Relaxed structures from a DFT study of the reaction In-O + H2O → In-OH + H-O of one molecule with one In-O bond in amorphous In2O3

They can include metastable forms, forms that only their symmetry keeps from distorting, and reference structures, such as a clean host or a free molecule. Many lattices were held, and may come from another functional. Learned potentials proposed many of the starting structures, and made any amorphous part.

A cell of the film after the gas was taken out (42 In and 63 O atoms), relaxed in r2SCAN+rVV10:
105
Lattice="11.0114 0.0667 -0.1634 0.0667 11.1429 -0.1316 -0.1634 -0.1316 11.095" pbc="T T T"
O 6.404 5.632 0.022
In 4.339 9.751 0.107
O 0.207 7.822 0.238
In 6.132 3.584 0.267
O 3.363 0.647 0.494
O 3.976 3.926 0.471
O 0.55 10.543 0.573
In 7.632 0.722 0.724
In 9.805 3.203 0.803
O 2.918 8.411 0.781
In 7.258 8.324 1.093
In 4.528 5.988 1.217
In 10.138 6.49 1.181
O 0.836 2.212 1.371
In 2.062 3.99 1.454
O 6.17 1.991 1.7
O 8.064 10.133 1.717
O 10.936 4.669 1.915
In 1.247 9.047 1.863
O 5.092 10.193 2.049
O 9.051 1.646 2.178
O 2.662 5.858 2.23
O 5.72 7.457 2.227
In 4.345 1.038 2.372
O 8.526 7.183 2.418
O 8.259 4.377 2.697
O 5.539 4.654 2.711
O 2.998 2.7 2.926
O 0.181 7.474 3.006
In 1.271 1.369 3.243
In 9.253 10.905 3.193
O 0.319 10.532 3.27
In 7.346 2.607 3.42
In 6.916 6.022 3.446
O 2.595 8.568 3.641
In 4.704 8.826 3.57
In 10.085 4.397 3.814
O 2.847 0.16 3.951
In 1.925 6.563 4.069
In 4.437 3.676 4.157
O 5.364 1.79 4.271
In 9.639 7.794 4.261
O 8.12 1.059 4.627
O 0.27 2.653 4.554
O 5.387 7.095 4.824
O 8.721 9.596 4.869
O 2.993 4.844 5.029
In 1.489 9.843 4.957
O 8.748 3.624 5.219
O 0.306 5.559 5.173
O 8.112 6.622 5.195
O 5.477 9.95 5.205
In 4.068 0.59 5.66
O 5.878 4.391 5.747
In 9.759 1.9 5.853
O 0.079 8.406 5.851
In 7.024 -0.021 6.073
O 0.082 0.127 6.086
In 1.497 3.74 6.1
O 2.543 7.272 6.126
In 4.241 5.974 6.343
In 6.609 7.952 6.3
O 2.822 2.137 6.41
O 2.714 10.434 6.561
In 8.117 4.969 6.657
In 9.889 9.927 6.833
O 5.52 1.044 7.181
In 0.675 6.751 7.151
O 8.735 0.646 7.255
O 0.069 2.697 7.412
O 7.413 9.509 7.35
In 5.741 3.114 7.495
In 1.435 0.947 7.62
O 4.916 7.65 7.62
O 9.983 5.616 7.68
In 3.152 8.767 7.743
O 7.786 3.32 7.933
O 1.697 4.872 7.901
O 7.262 6.47 7.96
O 4.612 4.851 8.082
O 9.91 8.448 8.273
O 1.582 7.825 8.711
O 0.419 10.944 8.885
In 8.689 1.756 9.041
In -0.014 4.124 9.104
In 8.966 6.755 9.182
O 3.697 10.111 9.194
O 2.362 1.99 9.309
In 5.561 6.449 9.329
In 7.064 9.637 9.371
O 5.15 2.738 9.504
In 3.186 4.107 9.5
In 4.24 0.918 9.636
O 8.657 11.005 9.924
O 10.433 2.455 9.986
In 10.336 9.561 10.007
O 3.71 6.185 10.276
O 9.519 5.239 10.532
In 1.816 6.913 10.54
O 5.763 8.314 10.47
O 8.415 8.28 10.512
O 5.883 -0.086 10.57
O 1.364 4.753 10.617
In 1.15 0.886 10.763
O 7.839 2.529 10.875

A cell of the film with the gas or its products, at a minimum along the reaction's path (2 H, 42 In and 64 O atoms), relaxed in r2SCAN+rVV10:
108
Lattice="11.1558 -0.2414 0.0175 -0.2444 11.0347 -0.1918 0.016 -0.192 11.0832" pbc="T T T"
O 7.681 5.477 0.137
In 4.338 0.82 0.294
O 0.171 0.969 0.352
O 10.541 3.626 0.485
In 6.401 9.606 0.531
O 2.544 10.273 0.455
O 2.397 4.467 0.76
O 4.848 8.17 0.794
In 9.579 10.411 0.907
O 2.63 1.939 0.993
In 6.414 4.027 1.009
In 0.634 7.397 0.955
In 8.547 7.128 1.069
O 5.235 2.338 1.384
H -0.015 4.881 1.495
H 1.53 5.08 1.553
In 9.133 2.796 1.804
O 8.015 9.084 1.795
O 5.069 10.742 1.779
O 0.628 5.449 2.024
In 1.537 0.586 2.09
O 4.991 5.11 2.078
In 3.577 3.482 2.221
In 3.56 9.106 2.197
O 10.266 7.486 2.377
O 9.005 0.885 2.476
O 1.886 7.809 2.696
O 10.772 10.3 2.668
O 7.255 3.087 2.798
O 7.851 6.224 2.875
In 5.86 1.28 3.316
O 2.296 10.428 3.358
O 0.869 2.099 3.481
O 9.896 3.882 3.499
In 5.842 6.377 3.467
In 0.387 8.936 3.643
O 4.312 7.825 3.724
O 2.764 4.543 3.848
O 3.889 2.019 3.856
In 9.801 6 3.886
In 7.909 9.133 3.865
In 10.2 1.007 4.251
In 0.749 4.008 4.324
O 6.253 10.571 4.318
In 2.597 6.631 4.488
In 7.473 3.699 4.749
O 0.552 6.058 4.945
O 6.659 7.823 4.944
O 9.403 7.918 4.906
O 8.848 10.534 5.039
In 2.555 0.764 5.106
O 5.687 5.06 5.126
O 6.142 2.171 5.327
In 4.192 3.533 5.415
In 5.019 9.161 5.378
O 0.757 8.961 5.591
O 8.873 2.231 5.699
O 8.688 5.148 5.65
O 0.444 0.652 5.754
O 3.593 10.626 6.208
In 7.519 0.604 6.274
O 2.936 5.317 6.276
In 8.054 6.983 6.32
O 3.642 7.835 6.269
O 0.301 3.631 6.448
O 2.728 2.312 6.456
In 10.159 9.599 6.468
In 9.439 3.771 7.112
In 4.679 6.149 7.087
In 2.108 9.084 7.098
O 6.181 9.819 7.13
In 1.128 5.465 7.346
In 0.404 1.667 7.539
O 4.818 3.95 7.534
O 6.553 6.893 7.691
O 9.175 8.095 7.774
O 8.995 -0.221 7.897
O 0.393 10.414 7.938
O 1.222 7.435 8.072
O 6.867 1.311 8.214
In 4.94 -0.041 8.268
O 10.349 5.295 8.323
In 3.165 2.887 8.37
O 7.814 4.344 8.534
O 10.059 2.423 8.748
In 7.582 9.234 8.653
O 2.923 9.889 8.837
In 6.166 3.102 8.879
O 1.996 4.415 9.11
In 10.61 7.339 9.13
O 1.657 1.628 9.235
O 4.435 6.747 9.179
O 4.5 1.671 9.445
In 8.602 1.135 9.507
In 6.511 6.118 9.638
In 1.079 10.552 9.89
O 5.269 10.158 9.994
In 9.356 4.341 10.078
In 3.702 8.5 10.175
O 5.292 4.412 10.3
O 7.411 7.893 10.313
In 3.349 5.425 10.429
O 8.082 10.483 10.507
O 2.24 7.14 10.81
O 10.919 8.793 10.763
O 7.987 2.617 10.932
In 1.147 2.781 10.897
O 10.145 6.228 10.867

A cell of the film with the gas or its products, at a minimum along the reaction's path (2 H, 42 In and 64 O atoms), relaxed in r2SCAN+rVV10:
108
Lattice="11.1558 -0.2414 0.0175 -0.2444 11.0347 -0.1918 0.016 -0.192 11.0832" pbc="T T T"
O 2.444 7.407 -0.058
O 10.939 9.011 -0.106
In 1.126 2.793 0.042
O 2.785 4.212 -0.002
O 7.914 5.397 0.044
In 3.963 5.999 0.148
O 10.506 3.563 0.261
In 4.417 0.887 0.449
In 6.475 9.607 0.535
O 2.605 10.326 0.503
O 0.254 0.926 0.626
H 1.67 5.079 0.783
In 8.619 7.193 0.838
O 4.913 8.08 0.804
In 0.664 7.531 0.886
In 6.495 3.989 0.982
H 0.133 4.928 1.076
In 9.64 10.408 1.066
O 2.65 1.945 1.307
O 0.949 5.418 1.392
In 9.182 2.768 1.663
O 5.35 2.32 1.777
O 8.1 9.134 1.775
O 5.091 10.64 1.756
O 4.906 5.211 1.89
O 10.222 7.112 2.243
In 3.547 9.032 2.175
In 1.614 0.417 2.328
In 3.657 3.471 2.345
O 9.106 0.947 2.542
O 7.673 3.866 2.684
O 7.601 6.699 2.69
O 1.79 7.971 2.735
O 10.873 10.069 2.876
O 10.236 3.921 3.131
O 2.9 10.684 3.444
O 2.594 4.745 3.508
In 5.787 6.272 3.535
In 9.288 5.699 3.574
In 5.141 0.785 3.683
O 4.308 7.754 3.72
O 0.921 1.867 3.807
In 7.843 8.841 3.842
In 0.075 8.422 3.896
O 3.616 2.203 4.124
In 0.807 4.014 4.158
O 6.188 10.321 4.347
In 10.174 0.875 4.368
In 2.645 6.639 4.43
In 7.151 3.346 4.604
O 5.511 4.675 4.835
O 9.369 7.576 4.772
O 0.623 6.321 4.89
O 8.816 10.31 5.034
O 6.632 7.627 5.081
In 2.273 0.663 5.381
O 5.944 1.849 5.402
O 8.379 4.943 5.383
O 8.69 2.103 5.53
In 5.017 9.002 5.5
O 0.83 9.481 5.52
In 4.064 3.4 5.765
O 0.1 3.78 6.111
O 0.229 0.882 6.227
O 2.934 5.222 6.166
In 7.446 0.421 6.26
O 3.568 7.754 6.305
O 3.569 10.563 6.25
In 8.166 6.775 6.398
In 10.171 9.86 6.645
O 2.733 2.159 6.893
In 9.252 3.704 6.876
In 0.943 5.55 7.043
In 2.064 9.014 7.132
O 6.08 9.783 7.212
In 4.469 6.14 7.324
O 6.488 6.718 7.599
In 0.664 2.33 7.653
O 9.068 8.184 7.673
O 4.723 3.994 7.75
O 10.042 5.528 7.834
O 8.883 -0.172 7.905
O 1.353 7.285 8.078
O 6.758 1.269 8.175
In 4.833 0.063 8.285
O 0.244 9.764 8.287
O 7.783 4.29 8.457
O 9.903 2.547 8.61
O 1.334 4.14 8.628
In 7.524 9.263 8.664
O 2.902 9.912 8.838
In 6.189 3.045 8.945
In 3.144 3.226 8.998
In 10.674 7.56 8.952
O 4.533 6.747 9.343
O 1.606 1.507 9.421
In 8.575 1.153 9.49
In 6.698 6.02 9.521
O 4.503 1.721 9.647
In 9.566 4.45 9.784
O 5.3 10.179 10.023
In 1.107 10.549 10.015
In 3.784 8.572 10.138
O 5.471 4.438 10.345
O 7.42 7.865 10.274
O 8.188 10.463 10.503
O 10.279 6.313 10.561
O 7.815 2.432 10.961

A cell of the film with the gas or its products, at a minimum along the reaction's path (2 H, 42 In and 64 O atoms), relaxed in r2SCAN+rVV10:
108
Lattice="11.1558 -0.2414 0.0175 -0.2444 11.0347 -0.1918 0.016 -0.192 11.0832" pbc="T T T"
O 1.948 7.387 -0.074
O 10.165 3.357 -0.033
O 7.561 5.604 0.182
In 4.305 0.937 0.264
O 0.294 1.104 0.355
O 2.467 10.486 0.415
In 6.387 9.72 0.544
O 4.835 8.113 0.632
O 2.708 2.374 0.82
O 1.397 4.728 0.81
In 9.552 10.604 0.825
In 6.673 3.892 1.08
In 8.553 7.292 1.08
In 0.53 6.636 1.288
O 3.82 5.595 1.533
O 5.444 2.194 1.551
H 1.368 4.391 1.722
O 8.052 9.291 1.831
O 4.91 10.557 1.794
In 9.934 2.998 1.959
In 1.705 0.837 2.072
H 3.171 6.101 2.057
In 3.535 8.897 2.161
O 9.027 1.127 2.31
In 3.801 3.554 2.265
O 10.301 7.514 2.473
O 10.893 10.439 2.517
O 8.187 3.851 2.564
O 10.896 4.745 2.833
O 1.897 7.468 2.792
O 5.681 4.395 2.986
O 7.723 6.794 2.964
O 0.456 2.394 3.149
O 2.317 10.242 3.301
In 5.47 0.976 3.4
In 0.534 9.047 3.438
O 3.41 1.712 3.453
In 5.824 6.345 3.719
O 4.328 7.797 3.77
O 2.856 4.524 3.929
In 7.876 8.787 3.912
In 9.822 6.067 4.047
In 10.099 0.801 4.097
In 7.309 3.573 4.401
O 6.194 10.524 4.418
In 0.894 3.964 4.481
In 2.504 6.684 4.738
O 8.897 10.288 4.938
O 5.797 2.291 4.992
In 2.587 0.636 5.112
O 0.528 5.962 5.218
O 9.222 7.637 5.244
O 6.602 7.762 5.264
O 8.703 2.088 5.416
O 8.59 4.935 5.419
O 0.727 8.83 5.441
O 0.518 0.702 5.466
In 4.219 3.699 5.509
O 5.64 5.28 5.545
In 4.989 9.09 5.487
O 3.546 10.574 6.228
In 7.564 0.393 6.255
O 2.833 2.33 6.293
O 3.534 7.808 6.322
O 0.241 3.498 6.439
O 2.839 5.291 6.434
In 10.023 9.205 6.458
In 7.84 6.526 6.646
In 9.336 3.612 6.955
In 1.987 9.079 7.07
O 6.062 9.765 7.236
In 4.587 6.184 7.295
In 0.206 1.429 7.368
In 0.996 5.447 7.408
O 8.639 10.632 7.615
O 4.69 3.995 7.675
O 0.279 10.35 7.746
O 9.085 7.866 7.923
O 6.719 1.394 7.954
O 7.757 4.438 8.147
O 6.409 6.972 8.09
O 1.151 7.442 8.115
In 4.905 -0.004 8.298
In 3.059 2.839 8.289
O 10.268 5.228 8.316
O 9.878 2.194 8.443
In 7.507 9.068 8.653
O 2.786 9.916 8.806
In 6.126 3.238 8.917
O 1.53 1.565 9.012
O 1.917 4.316 9.24
O 4.075 6.767 9.282
In 10.626 7.341 9.297
In 8.387 1.117 9.352
O 4.433 1.714 9.423
In 0.961 10.613 9.806
In 9.049 4.481 9.934
O 5.127 10.215 10.055
In 6.018 6.416 10.182
In 3.42 8.563 10.231
O 7.538 2.747 10.419
O 5.152 4.451 10.52
O 7.381 7.984 10.481
O 10.637 9.049 10.547
O 7.967 10.58 10.456
In 0.942 2.819 10.606
In 3.114 5.412 10.612
O 10.097 6.196 10.974

A cell of the film after the reaction (2 H, 42 In and 64 O atoms), relaxed in r2SCAN+rVV10:
108
Lattice="11.1558 -0.2414 0.0175 -0.2444 11.0347 -0.1918 0.016 -0.192 11.0832" pbc="T T T"
O 10.126 3.318 0.011
O 7.585 5.587 0.13
In 4.312 1.024 0.26
O 2.504 10.671 0.342
O 0.291 1.077 0.431
O 2.465 7.801 0.37
In 6.485 9.755 0.523
O 1.147 5.194 0.645
In 0.53 7.304 0.626
O 5.122 8.081 0.586
O 2.624 2.523 0.86
In 9.616 10.549 0.877
In 8.571 7.243 0.994
In 6.627 3.942 1.083
O 5.397 2.227 1.593
H 0.885 5.032 1.597
O 3.686 5.572 1.652
O 4.887 10.507 1.712
O 8.106 9.259 1.786
In 9.94 2.887 2.004
In 1.724 0.762 2.129
H 2.959 6.025 2.136
In 3.513 8.724 2.138
O 10.367 7.295 2.167
O 9.044 1.052 2.374
In 3.746 3.547 2.365
O 8.19 3.829 2.491
O 10.862 10.304 2.604
O 10.946 4.455 2.947
O 7.78 6.77 2.939
O 1.893 7.361 2.934
O 5.683 4.424 3.031
O 2.266 10.157 3.271
In 5.392 0.888 3.399
O 0.535 2.16 3.368
O 3.386 1.622 3.473
In 0.465 8.845 3.477
In 5.888 6.355 3.778
O 4.471 7.855 3.771
In 7.949 8.806 3.845
In 9.86 5.986 3.882
O 2.895 4.458 4.06
In 10.133 0.706 4.163
In 7.329 3.534 4.314
O 6.194 10.518 4.383
In 0.939 3.866 4.562
O 9.787 7.98 4.605
In 2.372 6.724 4.872
O 5.83 2.268 4.976
O 8.768 10.34 5.023
In 2.518 0.477 5.16
O 8.533 5.028 5.317
O 0.417 5.851 5.286
O 6.81 7.763 5.289
O 8.726 2.14 5.395
In 4.257 3.665 5.547
O 1.076 8.688 5.493
In 5.082 9.054 5.491
O 5.643 5.333 5.658
O 0.421 0.382 5.759
In 7.526 0.49 6.226
O 2.823 2.255 6.225
O 3.643 10.547 6.223
In 10.191 9.26 6.256
O 3.654 7.774 6.377
O 0.209 3.354 6.506
O 2.751 5.29 6.488
In 7.574 6.324 6.735
In 9.301 3.707 6.845
O 6.207 9.872 7.186
In 2.063 8.874 7.259
In 4.467 6.124 7.409
In 10.984 1.159 7.518
In 0.937 5.348 7.486
O 8.963 7.925 7.522
O 4.561 3.941 7.698
O 9.116 -0.118 7.819
O 6.683 1.447 7.96
O 0.167 9.78 8.024
O 7.628 4.508 8.079
O 10.125 5.298 8.099
In 4.934 0.053 8.234
In 2.893 2.723 8.228
O 6.263 7.074 8.152
O 1.258 7.237 8.402
O 9.693 2.492 8.545
In 7.569 9.128 8.573
O 2.869 9.96 8.802
In 6.035 3.28 8.935
O 1.306 1.486 8.997
In 10.477 7.546 8.956
O 1.924 4.241 9.298
In 8.33 1.199 9.407
O 4.335 1.72 9.404
O 3.985 6.741 9.371
In 9.086 4.451 9.846
In 1.009 10.588 9.87
O 5.247 10.296 10.005
In 6.044 6.473 10.217
In 3.722 8.699 10.204
O 7.438 2.782 10.423
O 7.545 8.02 10.362
O 8.098 10.584 10.425
O 5.134 4.497 10.576
O 10.014 6.298 10.591
In 0.94 2.87 10.708
In 3.112 5.4 10.721
O 10.872 8.849 10.761

A cell of the film after the gas was taken out (42 In and 63 O atoms), relaxed in r2SCAN+rVV10:
105
Lattice="11.1558 -0.2414 0.0175 -0.2444 11.0347 -0.1918 0.016 -0.192 11.0832" pbc="T T T"
O 8.143 3.015 0.136
O 7.647 5.695 0.11
In 4.275 0.912 0.25
O 0.152 1.123 0.386
O 2.45 10.349 0.382
In 6.386 9.686 0.472
O 4.863 8.134 0.649
O 10.689 4.054 0.669
O 2.193 4.714 0.835
O 2.586 2.11 0.877
In 9.505 10.588 0.851
In 6.48 4.09 1.025
In 0.803 6.318 1.09
In 8.729 7.197 1.131
O 5.274 2.381 1.338
O 8.061 9.124 1.781
O 5.034 10.726 1.751
In 9.319 2.966 1.935
In 1.538 0.653 1.995
In 3.518 3.589 2.133
O 5.022 5.135 2.083
In 3.619 9.015 2.15
O 10.534 7.031 2.385
O 9.079 1.005 2.518
O 2.038 7.476 2.635
O 10.759 10.221 2.574
O 7.345 3.214 2.851
O 7.898 6.405 2.939
O 2.293 10.35 3.2
In 5.869 1.285 3.251
In 0.576 8.83 3.287
In 5.869 6.386 3.5
O 0.966 1.949 3.604
O 10.193 3.895 3.583
O 3.893 1.99 3.706
O 4.414 7.905 3.729
O 2.765 4.546 3.859
In 7.907 9.04 3.884
In 9.834 5.918 4.07
In 10.226 0.875 4.272
O 6.308 10.566 4.291
In 0.91 3.81 4.615
In 2.55 6.661 4.607
In 7.424 3.674 4.84
O 9.424 7.833 4.934
In 2.532 0.702 4.989
O 5.665 5.046 5.125
O 0.546 5.891 5.121
O 6.679 7.79 5.087
O 8.848 10.434 5.117
O 6.105 2.13 5.302
In 4.216 3.493 5.285
O 1.022 8.736 5.291
In 5.078 9.192 5.394
O 8.883 2.202 5.708
O 8.64 5.112 5.734
O 0.452 0.492 5.777
O 2.654 2.391 6.155
In 10.354 9.325 6.195
O 3.619 10.64 6.172
In 7.525 0.61 6.294
O 2.861 5.352 6.326
O 3.75 7.823 6.285
In 8.008 6.961 6.489
O 0.276 3.465 6.654
In 2.151 9.045 7.024
In 4.67 6.072 7.097
In 9.459 3.731 7.172
O 6.335 9.829 7.187
O 4.638 3.882 7.446
In 1.04 5.467 7.386
In 0.004 1.363 7.652
O 9.168 8.216 7.721
O 6.613 6.283 7.821
O 0.36 10.155 7.823
O 9.185 0.213 7.983
O 1.2 7.439 8.021
In 2.931 2.757 8.144
O 6.721 1.304 8.223
In 4.961 -0.055 8.289
O 10.209 5.405 8.299
O 7.961 3.697 8.645
In 7.893 9.573 8.712
In 5.956 3.172 8.8
O 2.874 9.895 8.77
O 1.54 1.497 9.113
O 1.937 4.313 9.126
O 4.309 6.828 9.13
O 10.305 2.546 9.167
In 10.655 7.484 9.157
O 4.343 1.728 9.357
In 8.467 1.545 9.556
In 1.004 10.588 9.82
In 6.282 6.446 9.888
O 5.122 10.233 10.042
In 9.364 4.488 10.153
O 7.436 8.14 10.218
In 3.509 8.53 10.185
O 5.272 4.505 10.305
In 3.277 5.414 10.357
O 10.529 9.143 10.463
O 8.188 -0.232 10.715
In 0.963 2.875 10.726
O 2.065 7.108 10.792
O 10.238 6.352 10.859

A cell of the film after the reaction (2 H, 42 In and 64 O atoms), relaxed in r2SCAN+rVV10:
108
Lattice="11.1558 -0.2414 0.0175 -0.2444 11.0347 -0.1918 0.016 -0.192 11.0832" pbc="T T T"
O 10.281 6.318 -0.049
O 1.92 7.485 -0.031
O 10.348 3.566 0.099
O 7.661 5.697 0.14
In 4.434 1.033 0.35
O 0.362 1.292 0.519
O 2.585 10.586 0.494
In 6.541 9.842 0.577
O 2.804 2.321 0.847
O 4.887 8.124 0.789
In 6.612 4.01 1.001
In 9.661 10.766 1.015
O 2.049 4.8 1.055
In 8.746 7.347 1.062
In 0.727 6.408 1.519
O 5.459 2.351 1.668
O 5.018 10.618 1.832
O 8.175 9.328 1.864
In 9.874 3.08 2.031
In 1.76 0.892 2.196
In 3.629 3.693 2.232
O 5.187 5.119 2.155
O 10.472 7.488 2.333
In 3.594 8.969 2.311
O 9.038 1.249 2.529
O 8.006 3.913 2.556
O -0.227 10.776 2.672
O 1.986 7.559 2.837
O 10.845 4.774 2.89
O 7.914 6.853 2.986
O 0.488 2.461 3.248
O 2.355 10.351 3.32
In 5.481 1.038 3.445
O 3.433 1.825 3.55
In 5.932 6.459 3.539
In 0.515 9.06 3.523
O 4.416 7.872 3.886
In 8.039 8.921 3.938
O 2.948 4.624 3.984
In 9.855 6.239 4.088
In 10.197 0.894 4.256
In 0.953 4.091 4.447
In 7.46 3.51 4.468
O 6.24 10.58 4.464
O 9.935 8.231 4.748
In 2.525 6.928 4.842
O 5.825 2.367 4.983
O 8.882 10.453 5.101
In 2.681 0.641 5.196
O 5.927 5.086 5.17
O 0.543 6.022 5.242
O 6.784 7.755 5.219
O 8.77 4.94 5.351
O 1.38 8.727 5.38
O 8.756 2.14 5.525
In 4.226 3.75 5.503
In 5.136 9.098 5.541
O 0.61 0.646 5.58
In 7.593 0.411 6.334
O 3.699 10.645 6.306
O 2.911 2.35 6.407
O 0.353 3.533 6.448
O 2.875 5.387 6.43
In 7.341 6.034 6.518
O 3.75 7.881 6.499
In 10.084 9.29 6.6
In 9.454 3.636 6.969
O 8.873 7.383 7.004
In 2.148 9.164 7.19
O 6.121 9.723 7.31
In 0.381 1.541 7.433
In 0.985 5.502 7.381
O 4.777 4.116 7.622
In 4.384 6.26 7.571
H 9.453 6.829 7.585
O 8.615 10.531 7.726
O 0.418 10.446 7.787
O 6.767 1.398 8.004
O 7.748 4.407 7.987
O 1.321 7.44 8.136
O 6.35 6.857 8.17
O 10.248 5.263 8.266
In 5.009 0.031 8.366
In 3.15 2.933 8.368
In 7.605 8.705 8.43
O 9.918 2.171 8.451
In 6.196 3.284 8.889
O 9.699 8.475 8.917
O 2.871 10.033 8.919
O 1.594 1.725 9.156
O 1.974 4.44 9.24
In 8.444 1.077 9.386
O 4.548 1.816 9.465
O 4.097 6.976 9.473
H 9.87 9.193 9.567
In 0.174 7.672 9.812
In 9.165 4.556 9.947
In 1.343 -0.186 10.123
O 5.207 10.315 10.149
O 7.642 2.876 10.381
In 6.035 6.535 10.355
In 3.52 8.763 10.428
O 5.119 4.58 10.453
O 7.402 8.101 10.477
In 3.135 5.539 10.627
In 1.129 2.997 10.841
O 8.351 -0.206 10.935
O -0.171 9.498 10.889

A cell of the film after the gas was taken out (42 In and 63 O atoms), relaxed in r2SCAN+rVV10:
105
Lattice="11.1558 -0.2414 0.0175 -0.2444 11.0347 -0.1918 0.016 -0.192 11.0832" pbc="T T T"
O 10.338 3.593 0.15
O 7.601 5.685 0.212
In 4.332 0.947 0.392
O 0.222 1.154 0.382
O 2.428 10.489 0.409
In 6.403 9.749 0.61
O 4.842 8.118 0.739
In 9.52 10.674 0.866
O 2.698 2.228 0.99
O 2.014 4.766 0.976
In 6.558 4.009 1.074
In 8.69 7.344 1.083
In 0.706 6.466 1.356
O 5.382 2.331 1.688
O 8.08 9.332 1.854
O 4.922 10.646 1.854
In 9.748 3.099 2.045
In 1.555 0.788 2.069
In 3.584 3.709 2.225
O 5.146 5.134 2.185
O 10.455 7.48 2.324
In 3.591 8.961 2.322
O 8.99 1.202 2.397
O 10.791 10.423 2.593
O 7.906 3.888 2.713
O 10.78 4.789 2.834
O 1.991 7.589 2.751
O 7.896 6.881 3.037
O 0.44 2.426 3.182
O 2.321 10.49 3.204
In 5.559 1.05 3.487
In 0.5 9.037 3.513
In 5.956 6.368 3.663
O 3.669 2.014 3.925
O 2.86 4.654 3.935
O 4.491 7.864 3.886
In 7.966 8.94 3.962
In 9.859 6.257 4.06
In 10.143 0.892 4.171
In 0.883 4.121 4.35
O 6.235 10.434 4.408
In 7.414 3.648 4.696
In 2.598 6.869 4.763
O 9.894 8.231 4.84
O 8.78 10.537 5.06
In 2.674 0.537 5.202
O 6.101 2.113 5.203
O 5.762 4.957 5.206
O 0.578 6.076 5.181
O 1.614 8.794 5.217
O 6.912 7.682 5.386
O 0.535 0.576 5.528
O 8.873 2.258 5.511
In 4.112 3.554 5.477
O 8.777 5.136 5.522
In 5.221 9.029 5.641
In 7.503 0.583 6.268
O 3.781 10.607 6.294
O 0.367 3.586 6.362
O 2.942 5.305 6.398
O 3.809 7.784 6.497
In 10.062 9.533 6.506
O 2.723 2.188 6.557
In 7.949 6.463 6.916
In 9.522 3.671 7.018
In 2.192 9.08 7.137
In 1.072 5.484 7.339
In 0.542 1.618 7.367
In 4.616 6.1 7.399
O 6.244 9.815 7.358
O 4.791 3.925 7.589
O 0.477 10.412 7.694
O 9.188 7.957 7.824
O 9.019 -0.259 7.918
O 6.833 1.447 8.079
O 7.865 4.44 8.147
O 1.232 7.458 8.051
O 6.411 6.821 8.187
O 10.334 5.311 8.302
In 5.013 0.004 8.408
O 10.117 2.292 8.521
In 3.195 2.851 8.461
In 7.734 9.228 8.764
In 6.225 3.292 8.948
O 2.868 9.979 8.862
O 1.624 1.632 9.216
O 1.931 4.35 9.183
O 4.108 6.886 9.337
In 10.784 7.376 9.32
In 8.571 1.244 9.398
O 4.58 1.753 9.561
In 0.973 10.685 9.812
In 9.146 4.561 9.989
O 5.132 10.231 10.172
In 6.024 6.519 10.294
O 5.107 4.537 10.447
In 3.402 8.637 10.352
O 10.549 9.161 10.422
O 7.662 2.872 10.486
In 3.08 5.514 10.511
O 7.442 8.066 10.499
O 8.201 -0.318 10.704
In 1.067 2.924 10.819
O 10.194 6.218 10.947
O 1.871 7.225 10.908

A cell of the film with the gas or its products, at a minimum along the reaction's path (2 H, 42 In and 64 O atoms), relaxed in r2SCAN+rVV10:
108
Lattice="11.1558 -0.2414 0.0175 -0.2444 11.0347 -0.1918 0.016 -0.192 11.0832" pbc="T T T"
O 1.873 7.504 -0.073
O 10.409 3.703 0.079
O 7.622 5.668 0.187
In 4.408 0.991 0.313
O 2.502 10.567 0.335
O 0.254 1.286 0.402
In 6.468 9.797 0.591
O 4.801 8.118 0.651
In 9.567 10.718 0.891
O 2.789 2.259 0.96
In 6.565 3.964 0.965
O 2.048 4.807 1.026
In 8.648 7.306 1.139
In 0.653 6.362 1.444
O 5.452 2.297 1.684
O 5.022 5.226 1.84
O 4.944 10.602 1.792
In 9.823 3.078 1.926
O 8.149 9.331 1.861
In 1.631 0.801 2.042
In 3.546 8.906 2.208
In 3.683 3.639 2.28
O 10.393 7.414 2.322
O 8.981 1.232 2.404
O 7.998 3.95 2.511
O 10.856 10.461 2.59
O 1.903 7.565 2.846
O 10.783 4.742 2.914
O 0.49 2.482 2.967
O 2.369 10.404 3.145
O 7.743 6.927 3.186
In 5.533 0.895 3.488
In 0.476 9.022 3.498
In 5.817 6.161 3.551
O 4.412 7.758 3.726
O 3.694 1.925 3.908
O 2.804 4.557 3.931
In 8.074 8.932 3.953
In 10.206 0.931 4.115
In 9.834 6.194 4.099
In 7.531 3.34 4.421
In 0.837 3.969 4.424
O 5.672 4.253 4.39
O 6.296 10.09 4.373
In 2.622 6.619 4.651
O 9.981 8.154 4.753
O 8.947 10.545 5.042
O 6.348 1.737 5.143
In 2.586 0.507 5.178
O 0.604 6.104 5.195
O 0.673 1.289 5.374
O 9.039 2.273 5.421
O 8.651 5.026 5.406
O 1.014 9.662 5.408
In 4.091 3.492 5.492
In 4.99 8.893 5.495
O 5.75 6.673 5.697
O 7.932 8.176 6.106
In 7.544 0.35 6.25
O 3.771 10.574 6.173
O 3.373 7.823 6.289
O 2.931 5.241 6.417
O 0.425 3.722 6.485
H 7.144 8.646 6.472
In 10.077 9.383 6.521
O 2.915 2.149 6.64
In 7.503 6.146 6.729
In 9.508 3.678 6.954
In 2.038 9.206 7.1
O 6.086 9.632 7.242
In 0.569 1.716 7.39
In 1.059 5.589 7.369
In 4.491 6.274 7.374
O 4.919 4.062 7.477
O 8.613 10.506 7.734
O 0.337 10.637 7.77
O 6.82 1.34 7.998
H 9.706 6.946 7.998
O 7.809 4.432 8.051
O 1.266 7.54 8.113
O 10.248 5.346 8.206
O 9.61 7.922 8.212
In 4.99 0.028 8.275
O 6.537 7.001 8.335
O 9.996 2.216 8.419
In 3.256 3.054 8.459
In 7.658 8.912 8.704
In 6.25 3.232 8.847
O 2.848 10.071 8.779
O 1.675 1.814 9.216
O 1.993 4.522 9.232
In 8.53 1.107 9.332
O 4.086 6.943 9.304
O 4.603 1.791 9.47
In 0.064 7.757 9.747
In 9.157 4.603 9.922
In 1.255 -0.148 9.997
O 5.18 10.252 10.082
O 5.121 4.535 10.295
In 6.02 6.51 10.334
In 3.464 8.746 10.256
O 7.694 2.857 10.378
In 3.169 5.589 10.635
O 7.45 8.055 10.607
O 10.774 9.298 10.647
O 8.249 -0.325 10.757
In 1.155 3.018 10.867
O 10.215 6.21 10.981
